Relaxed structures from a DFT study of Al on Si's site next to In on Si's site in Si (Fd-3m)

They can include metastable forms and reference structures, such as a clean host or a free molecule. Learned potentials proposed many of the starting structures, and made any amorphous part.

A periodic cell (AlInSi254), relaxed in HSE06:
256
Lattice="-10.8781 10.8781 10.8781 10.8781 -10.8781 10.8781 10.8781 10.8781 -10.8781" pbc="T T T"
Si 9.519 9.521 -9.519
Si 10.885 8.167 -8.16
Si 9.527 6.812 -6.8
Si 6.801 14.949 -6.794
Si 8.141 8.159 -5.457
Si 5.44 5.445 -5.437
Si 8.16 13.592 -5.439
Si 5.444 16.272 -5.397
Si 4.084 4.09 -4.068
Si 9.521 4.08 -4.078
Si 6.796 6.803 -4.079
Si 12.233 6.796 -4.087
Si 9.489 9.52 -4.108
Si 6.786 12.236 -4.088
Si 4.077 14.928 -4.051
Si 10.835 8.153 -2.764
Si 5.44 2.721 -2.713
Si 16.32 2.725 -2.718
Si 2.717 5.444 -2.714
Si 8.152 5.437 -2.722
Si 13.59 5.424 -2.734
Si 5.435 8.16 -2.719
Si 2.718 10.875 -2.718
Si 8.138 10.876 -2.738
Si 5.438 13.579 -2.703
Si 2.721 16.298 -2.699
Si 4.077 1.361 -1.358
Si 14.96 1.361 -1.362
Si 6.796 4.079 -1.356
Si 12.233 4.071 -1.362
Si 4.078 6.801 -1.357
Si 9.51 6.794 -1.365
Si 14.928 6.792 -1.367
Si 6.795 9.518 -1.361
Si 12.172 9.52 -1.423
Si 9.487 12.242 -1.387
Si 6.794 14.957 -1.357
Si 9.527 1.358 -1.347
Si 4.077 12.226 -1.349
Si 1.361 14.948 -1.347
Si 13.404 8.072 -0.087
Si 10.885 -0.001 0.008
Si 16.316 0.002 0.001
Si 2.716 2.721 -0.001
Si 8.141 2.701 0.001
Si 13.598 2.718 -0.002
Si 5.436 5.44 0.001
Si 10.835 5.394 -0.005
Si 2.717 8.159 0.001
Si 8.153 8.155 -0.004
Si 0.001 10.877 -0.002
Si 5.439 10.874 0.005
Si 10.831 10.874 -0.045
Si 2.72 13.591 0.009
Si 8.152 13.599 -0.002
Si 0.018 16.334 0.001
Si 4.079 -1.36 1.361
Si 9.519 -1.361 1.362
Si 14.957 -1.359 1.36
Si 6.788 1.348 1.362
Si 1.361 1.358 1.359
Si 12.241 1.36 1.363
Si 17.678 1.361 1.357
Si -1.352 4.071 1.359
Si 4.076 4.079 1.359
Si 9.489 4.051 1.362
Si 14.954 4.076 1.362
Si 12.172 6.736 1.361
Si 1.358 6.797 1.357
Si 6.795 6.798 1.359
Si -1.357 9.521 1.362
Si 4.078 9.518 1.36
Si 9.51 9.516 1.357
Si 1.359 12.234 1.363
Si 6.797 12.239 1.362
Si -1.332 14.986 1.362
Si 4.08 14.957 1.363
Si 1.371 17.688 1.362
Si 5.438 -2.719 2.721
Si 10.876 -2.721 2.723
Si 2.72 -0.001 2.719
Si 8.157 -0.003 2.721
Si 13.598 0 2.719
Si 19.035 0.001 2.717
Si 0.004 2.715 2.719
Si 5.43 2.713 2.718
Si 10.876 2.716 2.719
Si 16.318 2.718 2.719
Si -2.705 5.424 2.726
Si 2.718 5.44 2.717
Si 8.138 5.42 2.717
Si 13.596 5.434 2.721
Si 10.831 8.113 2.716
Si 0.001 8.157 2.719
Si 5.439 8.164 2.715
Si -2.715 10.88 2.721
Si 2.719 10.877 2.719
Si 8.156 10.876 2.718
Si 0.003 13.599 2.719
Si 5.44 13.599 2.723
Si -2.701 16.337 2.718
Si 2.722 16.318 2.721
Si 4.082 -4.081 4.081
Si 9.519 -4.084 4.083
Si 14.955 -4.078 4.081
Si 1.363 -1.357 4.08
Si 6.8 -1.363 4.081
Si 12.24 -1.361 4.077
Si 17.666 -1.358 4.068
Si -1.359 1.358 4.077
Si 4.076 1.356 4.08
Si 9.519 1.357 4.078
Si 14.954 1.36 4.076
Si 1.361 4.078 4.077
Si 6.786 4.07 4.078
Si 12.235 4.077 4.082
Si 14.956 6.735 4.145
Si -1.352 6.796 4.084
Si 4.077 6.81 4.068
Si 9.487 6.772 4.084
Si 12.196 9.386 4.121
Si -4.017 9.52 4.145
Si 1.359 9.521 4.076
Si 6.797 9.52 4.081
Si -1.358 12.24 4.082
Si 4.08 12.236 4.077
Si -4.053 14.988 4.084
Si 1.362 14.956 4.078
Si 5.442 -5.438 5.445
Si 2.72 -2.721 5.438
Si 8.157 -2.723 5.445
Si 13.594 -2.721 5.441
Si -0.002 0 5.436
Si 5.44 -0.001 5.438
Si 10.882 -0.001 5.434
Si 16.308 -0.002 5.432
Si 2.719 2.721 5.436
Si 8.16 2.72 5.433
Si 13.597 2.716 5.441
Si 0.005 5.437 5.439
Si 10.875 5.435 5.442
Si 5.438 5.456 5.421
Si 2.721 8.167 5.432
Si 8.152 8.157 5.441
Si 0.003 10.878 5.44
Si 5.44 10.882 5.441
Si 10.875 10.852 5.442
Si -2.716 13.601 5.442
Si 2.72 13.593 5.435
Si 0 16.315 5.433
Si 13.601 8.113 5.486
Si -2.675 8.153 5.481
Si -5.395 10.874 5.486
Si 6.79 -4.071 6.813
Si 12.234 -4.084 6.798
Si 4.076 -1.357 6.796
Si 9.526 -1.361 6.791
Si 14.954 -1.361 6.798
Si 1.357 1.362 6.796
Si 6.801 1.364 6.791
Si 12.239 1.357 6.798
Si -1.361 4.08 6.796
Si 4.077 4.108 6.77
Si 9.517 4.076 6.8
Si -4.075 6.794 6.806
Si 1.361 6.812 6.79
Si 6.794 6.801 6.799
Si 12.233 6.772 6.83
Si -6.797 9.515 6.807
Si -1.332 9.52 6.827
Si 4.08 9.521 6.798
Si 9.507 9.513 6.81
Si -4.053 12.242 6.83
Si 1.362 12.236 6.798
Si 6.803 12.242 6.798
Si 4.08 14.949 6.791
Si 8.173 0.007 8.143
Si 5.444 2.762 8.114
Si 2.721 5.459 8.14
Si 8.155 -5.436 8.161
Si 5.424 -2.705 8.177
Si 10.872 -2.723 8.16
Si 2.718 0.001 8.154
Si -0.003 2.722 8.155
Si 10.883 2.719 8.157
Si -2.717 5.436 8.165
Si 8.161 5.445 8.156
Si -5.436 8.154 8.164
Si 0.018 8.159 8.175
Si 5.437 8.162 8.159
Si 10.876 8.157 8.165
Si -8.157 10.876 8.161
Si -2.701 10.876 8.179
Si 2.722 10.879 8.159
Si 8.153 10.88 8.164
Si -0.001 13.592 8.157
Si 9.519 -9.515 9.514
Si 6.79 -6.784 9.526
Si 12.234 -6.8 9.514
Si 9.503 -4.071 9.526
Si 12.236 -1.363 9.517
Si 6.806 -1.331 9.511
Si 4.078 1.426 9.455
Si 9.526 1.364 9.516
Si 1.355 4.11 9.491
Si 6.803 4.087 9.513
Si -6.799 6.797 9.522
Si -1.36 6.803 9.521
Si 4.079 6.803 9.517
Si 9.518 6.801 9.523
Si -9.52 9.52 9.52
Si -4.079 9.518 9.522
Si 1.371 9.521 9.529
Si 6.796 9.519 9.521
Si 5.526 0.193 10.791
Si 2.723 2.767 10.833
Si 10.876 -10.875 10.877
Si 8.157 -8.153 10.875
Si 5.424 -5.421 10.893
Si 10.872 -5.438 10.875
Si 8.14 -2.705 10.893
Si 8.203 2.762 10.873
Si -5.441 5.439 10.881
Si -0.002 5.445 10.877
Si 5.443 5.444 10.874
Si -8.155 8.164 10.878
Si -2.72 8.16 10.881
Si 2.723 8.158 10.883
Si 8.158 8.162 10.879
Si -5.445 10.874 10.878
In 4.226 -1.507 12.09
Si 1.319 1.4 12.106
Si 6.861 1.425 12.239
Si -1.371 4.09 12.233
Si 4.082 4.088 12.235
Si -4.082 6.801 12.239
Si 1.358 6.8 12.24
Si 6.8 6.803 12.238
Si 6.805 -4.086 12.267
Si -0.002 2.722 13.572
Si 5.483 2.766 13.594
Si -2.725 5.444 13.6
Si 2.721 5.441 13.596
Si 5.433 8.158 13.593
Si 5.525 -2.806 13.791
Al 2.484 0.235 13.833
Si -1.343 1.348 14.945
Si 1.372 4.062 14.945
Si 4.211 1.4 14.998
Si -4.075 4.078 14.961
Si -2.707 2.713 16.311
Si 2.745 2.722 16.32
Si 0.006 5.426 16.311
Si 1.371 1.348 17.66
Si -1.359 4.078 17.676
Si 0.006 2.713 19.024

A periodic cell (AlInSi254, charge -1, net moment 1 μB), relaxed in HSE06:
256
Lattice="-10.8781 10.8781 10.8781 10.8781 -10.8781 10.8781 10.8781 10.8781 -10.8781" pbc="T T T"
Si 9.519 9.52 -9.519
Si 10.884 8.166 -8.159
Si 9.525 6.809 -6.801
Si 8.144 8.16 -5.454
Si 5.44 5.441 -5.436
Si 8.159 13.594 -5.439
Si 5.439 16.282 -5.405
Si 4.077 4.099 -4.06
Si 9.519 4.079 -4.079
Si 6.796 6.801 -4.08
Si 12.234 6.796 -4.083
Si 9.493 9.518 -4.103
Si 6.788 12.236 -4.087
Si 4.079 14.933 -4.054
Si 10.844 8.159 -2.754
Si 5.439 2.722 -2.717
Si 16.319 2.724 -2.719
Si 8.154 5.438 -2.72
Si 13.598 5.415 -2.743
Si 2.719 5.452 -2.706
Si 5.437 8.16 -2.718
Si 2.718 10.876 -2.719
Si 8.143 10.878 -2.735
Si 5.438 13.582 -2.705
Si 2.719 16.302 -2.704
Si 4.077 1.36 -1.362
Si 14.958 1.362 -1.36
Si 6.796 4.078 -1.357
Si 12.234 4.075 -1.363
Si 4.078 6.807 -1.351
Si 9.514 6.795 -1.363
Si 14.929 6.78 -1.379
Si 6.798 9.518 -1.36
Si 12.187 9.512 -1.403
Si 9.496 12.237 -1.379
Si 6.796 14.956 -1.357
Si 9.525 1.358 -1.349
Si 4.078 12.227 -1.35
Si 1.361 14.95 -1.349
Si 13.454 8.066 -0.093
Si 10.884 -0.001 0.008
Si 16.313 0.002 0.004
Si 2.717 2.72 -0.002
Si 8.144 2.704 0.001
Si 13.598 2.721 -0.001
Si 5.437 5.441 0.002
Si 10.844 5.404 0
Si 2.717 8.163 0.004
Si 8.159 8.158 0
Si 5.441 10.875 0.005
Si 10.85 10.883 -0.03
Si 2.72 13.591 0.008
Si 0.015 16.332 0.001
Si 4.078 -1.359 1.36
Si 9.519 -1.361 1.362
Si 14.956 -1.36 1.361
Si 6.788 1.349 1.361
Si 1.365 1.354 1.358
Si 12.241 1.362 1.362
Si 17.677 1.362 1.359
Si -1.344 4.063 1.361
Si 4.077 4.079 1.359
Si 9.493 4.055 1.36
Si 14.955 4.081 1.362
Si 1.357 6.798 1.358
Si 6.798 6.799 1.359
Si 12.187 6.755 1.354
Si -1.362 9.52 1.362
Si 4.079 9.519 1.361
Si 9.52 9.518 1.359
Si 1.357 12.235 1.362
Si 6.8 12.238 1.362
Si -1.336 14.982 1.36
Si 4.08 14.957 1.362
Si 1.37 17.687 1.361
Si 5.434 -2.715 2.722
Si 10.877 -2.722 2.721
Si 2.721 -0.002 2.72
Si 8.157 -0.002 2.721
Si 13.599 0.001 2.718
Si 19.036 0.001 2.718
Si 0.01 2.709 2.719
Si 5.431 2.713 2.719
Si 10.877 2.719 2.72
Si 16.318 2.721 2.719
Si -2.696 5.415 2.719
Si 2.718 5.44 2.718
Si 8.143 5.424 2.719
Si 13.598 5.443 2.719
Si 10.85 8.128 2.725
Si -0.002 8.158 2.719
Si 5.441 8.164 2.716
Si 2.719 10.876 2.718
Si 8.162 10.878 2.719
Si 0 13.598 2.72
Si 5.441 13.598 2.721
Si -2.705 16.333 2.719
Si 2.721 16.318 2.721
Si 4.08 -4.08 4.082
Si 9.517 -4.082 4.083
Si 14.955 -4.081 4.08
Si 1.362 -1.358 4.081
Si 6.799 -1.361 4.082
Si 12.243 -1.361 4.074
Si 17.667 -1.359 4.069
Si -1.358 1.358 4.079
Si 4.077 1.357 4.081
Si 9.52 1.359 4.078
Si 14.955 1.362 4.076
Si -4.076 4.075 4.083
Si 1.361 4.077 4.079
Si 6.788 4.072 4.077
Si 12.238 4.082 4.079
Si -1.356 6.796 4.083
Si 4.078 6.809 4.069
Si 9.496 6.78 4.078
Si 14.963 6.755 4.13
Si 12.188 9.436 4.129
Si -4.036 9.512 4.13
Si 1.357 9.521 4.076
Si 6.801 9.52 4.08
Si -1.363 12.237 4.079
Si 4.08 12.232 4.074
Si -4.06 14.979 4.078
Si 1.36 14.955 4.078
Si 5.441 -5.439 5.443
Si 2.72 -2.721 5.441
Si 8.158 -2.722 5.443
Si 13.596 -2.722 5.44
Si -0.001 0 5.439
Si 5.44 0 5.441
Si 10.888 -0.001 5.429
Si 16.309 -0.001 5.433
Si 2.719 2.72 5.439
Si 8.159 2.719 5.436
Si 13.597 2.719 5.44
Si 0.003 5.439 5.439
Si 10.876 5.438 5.441
Si 5.438 5.454 5.424
Si 2.72 8.166 5.433
Si 8.156 8.158 5.442
Si 0 10.878 5.44
Si 5.441 10.88 5.44
Si -2.719 13.599 5.441
Si 2.72 13.587 5.429
Si 0 16.317 5.436
Si 13.592 8.128 5.467
Si -2.685 8.159 5.473
Si -5.409 10.883 5.467
Si 10.863 10.852 5.454
Si 9.518 -6.799 6.799
Si 6.791 -4.072 6.811
Si 12.234 -4.082 6.8
Si 4.077 -1.358 6.801
Si 9.534 -1.359 6.783
Si 14.955 -1.361 6.798
Si 1.36 1.359 6.802
Si 6.802 1.363 6.795
Si 12.239 1.359 6.797
Si -1.36 4.079 6.798
Si 4.079 4.104 6.775
Si 9.518 4.078 6.799
Si -4.076 6.795 6.803
Si 1.361 6.809 6.791
Si 6.796 6.802 6.798
Si 12.239 6.78 6.821
Si -6.798 9.518 6.797
Si -1.336 9.519 6.824
Si 4.08 9.52 6.798
Si 9.499 9.521 6.819
Si -4.061 12.237 6.821
Si 1.36 12.236 6.797
Si 6.801 12.241 6.8
Si 4.078 14.941 6.783
Si 8.182 -0.001 8.135
Si 5.439 2.753 8.124
Si 2.719 5.455 8.143
Si 8.156 -5.437 8.161
Si 5.429 -2.71 8.176
Si 10.874 -2.722 8.159
Si 2.72 0 8.163
Si -0.002 2.721 8.158
Si 10.881 2.719 8.158
Si -2.719 5.438 8.163
Si 8.159 5.443 8.158
Si -5.439 8.158 8.158
Si 0.015 8.16 8.173
Si 5.437 8.16 8.16
Si 10.875 8.158 8.161
Si -2.705 10.878 8.174
Si 2.721 10.879 8.16
Si 8.145 10.878 8.172
Si 0 13.594 8.158
Si 9.517 -9.515 9.516
Si 6.791 -6.787 9.526
Si 12.234 -6.798 9.515
Si 9.506 -4.072 9.526
Si 12.235 -1.361 9.518
Si 6.818 -1.331 9.499
Si 4.085 1.41 9.475
Si 9.522 1.363 9.515
Si 1.36 4.101 9.499
Si 6.802 4.083 9.515
Si -6.799 6.799 9.519
Si -1.359 6.801 9.521
Si 4.079 6.799 9.518
Si 9.519 6.802 9.521
Si -4.079 9.518 9.519
Si 1.37 9.52 9.528
Si 6.79 9.519 9.527
Si 5.531 0.143 10.786
Si 2.714 2.747 10.848
Si 10.877 -10.876 10.876
Si 8.158 -8.155 10.876
Si 5.429 -5.422 10.888
Si 10.874 -5.439 10.876
Si 8.141 -2.71 10.888
Si 10.876 0 10.877
Si -2.722 2.722 10.878
Si 8.193 2.753 10.878
Si -5.441 5.44 10.88
Si -0.003 5.441 10.877
Si 5.439 5.438 10.878
Si -8.156 8.164 10.876
Si -2.721 8.16 10.88
Si 2.723 8.157 10.883
Si 8.157 8.16 10.88
Si -5.445 10.875 10.876
In 4.149 -1.431 12.167
Si 1.31 1.409 12.156
Si 6.842 1.41 12.232
Si -1.38 4.099 12.24
Si 4.08 4.077 12.237
Si -4.088 6.807 12.239
Si 1.359 6.797 12.24
Si 6.799 6.799 12.238
Si 6.818 -4.098 12.266
Si 8.154 0 13.597
Si -0.015 2.734 13.571
Si 5.469 2.747 13.603
Si 2.72 5.436 13.597
Si -2.733 5.452 13.598
Si 5.434 8.157 13.594
Si 5.531 -2.812 13.741
Al 2.585 0.134 13.732
Si -1.344 1.353 14.951
Si 4.161 1.409 15.007
Si -4.077 4.08 14.961
Si 1.366 4.063 14.951
Si -2.71 2.714 16.311
Si 2.746 2.734 16.332
Si 0.006 5.429 16.311
Si 1.366 1.353 17.661
Si 2.72 -0.001 19.034
Si 0.005 2.714 19.027
Si 1.359 -1.358 20.395

A periodic cell (AlInSi254, charge -2), relaxed in HSE06:
256
Lattice="-10.8781 10.8781 10.8781 10.8781 -10.8781 10.8781 10.8781 10.8781 -10.8781" pbc="T T T"
Si 8.172 10.875 -8.156
Si 6.805 9.519 -6.8
In 12.233 9.514 -6.794
Si 5.44 5.438 -5.439
Si 10.881 5.452 -5.443
Si 8.171 8.162 -5.443
Si 5.443 10.878 -5.439
Si 13.678 8.062 -5.342
Si 10.781 10.959 -5.343
Si 4.08 4.082 -4.08
Si 9.523 4.086 -4.085
Si 14.96 4.08 -4.076
Si 6.805 6.805 -4.085
Si 4.082 9.519 -4.08
Si 6.799 12.241 -4.076
Si 12.261 6.763 -4.043
Si 9.481 9.543 -4.044
Si 5.434 2.715 -2.715
Si 10.877 2.721 -2.719
Si 16.316 2.718 -2.72
Si 8.159 5.44 -2.721
Si 13.59 5.404 -2.685
Si 5.44 8.158 -2.718
Si 10.881 8.162 -2.733
Si 2.72 10.877 -2.72
Si 8.123 10.871 -2.685
Si 5.437 13.597 -2.72
Si 9.518 1.361 -1.363
Si 14.958 1.357 -1.357
Si 6.798 4.08 -1.36
Si 4.08 6.799 -1.362
Si 9.523 6.805 -1.367
Si 1.36 9.518 -1.36
Si 4.076 12.239 -1.357
Si 4.07 17.667 -1.371
Si 4.078 1.359 -1.348
Si 12.24 4.053 -1.334
Si 6.772 9.521 -1.334
Si 10.875 -0.001 0
Si 16.32 0 0
Si 8.153 2.715 0.004
Si 13.597 2.702 0.017
Si 2.695 2.755 -0.035
Si 5.434 5.434 0.004
Si 10.877 5.438 -0.002
Si 2.718 8.156 0
Si 8.157 8.158 -0.002
Si 0.005 10.879 0.005
Si 5.421 10.878 0.017
Si 2.719 13.601 0
Si 1.327 1.423 1.296
Si 1.343 17.656 1.331
Si 9.512 -1.358 1.359
Si 14.96 -1.358 1.362
Si 12.235 1.35 1.369
Si 6.786 1.359 1.36
Si 17.685 1.355 1.364
Si 4.078 4.067 1.36
Si 9.518 4.082 1.358
Si 14.958 4.076 1.362
Si 1.36 6.794 1.359
Si 6.801 6.799 1.358
Si 12.238 6.799 1.356
Si -1.352 9.518 1.368
Si 4.069 9.517 1.369
Si 9.518 9.52 1.356
Si 1.36 12.241 1.362
Si 6.795 12.239 1.362
Si 4.074 14.966 1.364
Al 2.82 0.101 2.617
Si -0.097 18.94 2.638
Si 10.874 -2.715 2.722
Si 16.322 -2.72 2.719
Si 8.15 0.001 2.718
Si 13.599 -0.003 2.722
Si -0.013 2.725 2.708
Si 10.875 2.719 2.72
Si 16.32 2.719 2.719
Si 5.473 2.755 2.743
Si 2.72 5.431 2.719
Si 13.596 5.44 2.718
Si 8.183 5.464 2.721
Si 0.004 8.155 2.722
Si 5.438 8.156 2.72
Si 10.887 8.168 2.717
Si -2.72 10.879 2.72
Si 2.716 10.88 2.722
Si 8.159 10.877 2.718
Si -0.001 13.603 2.719
Si 5.438 13.601 2.719
Si 2.716 16.332 2.722
Si 9.515 -4.079 4.08
Si 14.96 -4.079 4.078
Si 6.786 -1.358 4.077
Si 12.236 -1.357 4.076
Si -1.381 1.388 4.095
Si 4.142 1.423 4.111
Si 9.512 1.36 4.078
Si 14.96 1.357 4.078
Si 1.361 4.067 4.077
Si 6.832 4.113 4.071
Si 12.237 4.079 4.078
Si -1.36 6.796 4.08
Si 4.079 6.794 4.078
Si 9.534 6.815 4.079
Si -4.08 9.519 4.08
Si 1.362 9.517 4.076
Si 6.798 9.518 4.078
Si -1.36 12.241 4.078
Si 4.076 12.241 4.078
Si 1.36 14.964 4.078
Si -1.397 17.641 4.055
Si 10.877 -5.437 5.437
Si 8.151 -2.716 5.436
Si 13.599 -2.71 5.43
Si 10.874 -0.003 5.434
Si -2.743 2.742 5.432
Si 8.156 2.722 5.439
Si 13.597 2.714 5.433
Si 0.002 5.432 5.436
Si 5.441 5.437 5.439
Si 10.88 5.441 5.44
Si -2.718 8.158 5.436
Si 2.716 8.155 5.434
Si 8.16 8.161 5.44
Si -5.44 10.877 5.441
Si 0.009 10.88 5.429
Si 5.433 10.879 5.433
Si -2.722 13.599 5.439
Si 2.719 13.603 5.439
Si 5.444 0.011 5.451
Si 2.73 2.725 5.451
Si 6.798 -4.081 6.8
Si 12.238 -4.063 6.782
Si 4.107 -1.376 6.819
Si 9.515 -1.36 6.798
Si 1.343 1.388 6.819
Si 6.809 1.352 6.808
Si 12.237 1.351 6.79
Si -1.362 4.079 6.8
Si 4.07 4.09 6.808
Si 9.518 4.077 6.796
Si 14.955 4.074 6.791
Si -4.082 6.801 6.798
Si 1.358 6.796 6.798
Si 6.796 6.799 6.796
Si 12.237 6.799 6.801
Si -6.799 9.52 6.804
Si -1.344 9.519 6.782
Si 4.07 9.518 6.79
Si 9.518 9.518 6.802
Si -4.078 12.24 6.798
Si 1.36 12.241 6.798
Si 6.793 12.236 6.791
Si 13.596 -5.414 8.134
Si 2.716 -0.003 8.144
Si 10.879 2.707 8.147
Si 13.599 5.428 8.148
Si 5.426 8.16 8.147
Si -2.695 10.877 8.133
Si 8.147 10.88 8.148
Si 10.877 -8.156 8.16
Si 8.159 -5.439 8.158
Si 5.461 -2.712 8.181
Si 10.877 -2.717 8.156
Si 8.168 0.002 8.169
Si 0.006 2.742 8.181
Si 5.438 2.719 8.155
Si -2.72 5.44 8.158
Si 2.721 5.449 8.169
Si 8.159 5.44 8.157
Si -5.437 8.158 8.16
Si 0.002 8.158 8.156
Si 10.881 8.162 8.165
Si -8.159 10.879 8.166
Si 2.718 10.879 8.158
Si 6.8 -6.801 9.52
Si 12.245 -6.765 9.484
Si 4.081 -4.083 9.517
Si 9.52 -4.079 9.52
Si 1.36 -1.359 9.511
Si 6.818 -1.362 9.536
Si -1.364 1.363 9.517
Si 4.074 1.355 9.51
Si 9.525 1.358 9.523
Si -4.082 4.081 9.52
Si 1.357 4.099 9.536
Si 6.796 4.077 9.516
Si 12.235 4.061 9.498
Si -1.36 6.801 9.52
Si 4.077 6.806 9.523
Si 9.516 6.797 9.518
Si -9.517 9.52 9.53
Si -4.046 9.526 9.484
Si 1.358 9.519 9.518
Si 6.78 9.516 9.498
Si 9.508 12.23 9.508
Si -5.405 10.854 10.843
Si 10.865 -10.867 10.872
Si 8.161 -8.159 10.878
Si 5.438 -5.439 10.879
Si 10.877 -5.441 10.875
Si 2.719 -2.72 10.873
Si 8.17 -2.718 10.89
Si -0.001 0 10.873
Si 5.438 0 10.874
Si -2.72 2.719 10.879
Si 2.719 2.719 10.874
Si 8.158 2.718 10.878
Si -5.44 5.442 10.878
Si 5.437 5.439 10.878
Si 10.884 5.416 10.855
Si 0.001 5.451 10.89
Si -8.148 8.146 10.872
Si -2.722 8.158 10.875
Si 2.719 8.165 10.883
Si 8.135 8.166 10.855
Si 9.508 -6.789 12.246
Si 6.793 -4.072 12.24
Si 4.076 -1.358 12.234
Si 1.361 1.357 12.234
Si 6.795 1.357 12.236
Si -1.353 4.074 12.24
Si 4.076 4.076 12.236
Si 9.514 4.08 12.235
Si -4.07 6.789 12.246
Si 1.359 6.808 12.246
Si 6.799 6.795 12.235
Si -6.736 9.486 12.174
Si 9.497 9.502 12.209
Si 8.147 -5.429 13.595
Si 5.433 -2.714 13.597
Si 2.716 -0.003 13.595
Si 0.005 2.714 13.597
Si 5.421 2.702 13.597
Si -2.71 5.428 13.595
Si 2.72 5.44 13.598
Si 8.123 5.404 13.604
Si -5.434 8.146 13.586
Si 6.78 -6.779 14.959
Si 4.07 -4.071 14.957
Si 1.362 -1.357 14.958
Si 4.069 1.35 14.959
Si -1.352 1.351 14.957
Si -4.06 4.061 14.959
Si 1.36 4.079 14.958
Si 6.772 4.053 14.954
Si -6.771 6.778 14.973
Si 5.426 -5.427 16.315
Si 2.716 -2.715 16.32
Si 0.004 -0.003 16.321
Si -2.708 2.707 16.315
Si 2.718 2.719 16.32
Si -5.417 5.416 16.31
Si 1.36 1.36 17.682
Si -1.358 4.077 17.676
